Relaxed structures from a DFT study of the aqueous cleavage of the Ge-Si bond of GeH(GeH3)(SiH3)-SiH3 (a cluster model of SiGe) by HF2⁻; 3 further explicit waters

They can include metastable forms and fragments. Learned potentials proposed many of the starting structures.

The reactants' complex (2 F, 2 Ge, 17 H, 3 O and 2 Si atoms, charge -1, singlet), relaxed in B3LYP-D4 in a continuum of water:
26
pbc="F F F"
Si 0.531 0.356 -3.354
Ge 0.752 0.294 -0.976
Ge 3.002 -0.405 -0.342
Si 0.287 2.453 -0.064
F -2.424 -2.701 0.523
F -0.513 -2.931 1.752
O 0.34 -0.625 2.776
O -3.076 -0.16 0.056
O -2.018 0.873 2.457
H 0.854 -0.966 -3.954
H 1.459 1.368 -3.925
H -0.856 0.722 -3.748
H -0.246 -0.741 -0.42
H 4.049 0.595 -0.875
H 3.329 -1.802 -0.911
H 3.131 -0.465 1.196
H -1.142 2.818 -0.239
H 1.115 3.46 -0.78
H 0.628 2.517 1.38
H -1.467 -2.817 1.135
H 0.071 -1.489 2.379
H 1.077 -0.317 2.226
H -2.482 0.147 -0.645
H -2.834 -1.11 0.187
H -2.394 0.545 1.61
H -1.172 0.382 2.555

The products' complex (2 F, 2 Ge, 17 H, 3 O and 2 Si atoms, charge -1, singlet), relaxed in B3LYP-D4 in a continuum of water:
26
pbc="F F F"
Si -0.808 -1.298 0.732
Ge 1.17 -0.838 -0.526
Ge 2.239 1.345 -0.421
Si 2.263 -0.379 3.497
F 2.409 -1.784 0.576
F -0.28 0.223 -1.853
O -3.978 0.82 -1.888
O -2.218 -1.087 -3.019
O -1.708 2.225 -0.957
H -1.811 -1.994 -0.117
H -1.401 -0.022 1.208
H -0.523 -2.153 1.914
H 1.443 -1.697 -1.774
H 2.498 1.89 -1.842
H 1.322 2.346 0.312
H 3.585 1.286 0.332
H 1.296 0.287 2.592
H 2.186 0.274 4.831
H 1.92 -1.812 3.65
H -2.299 -1.933 -2.554
H -3.272 1.383 -1.501
H -3.47 0.095 -2.315
H -1.443 -0.636 -2.588
H 3.641 -0.23 2.974
H -1.64 2.2 0.009
H -1.119 1.488 -1.271
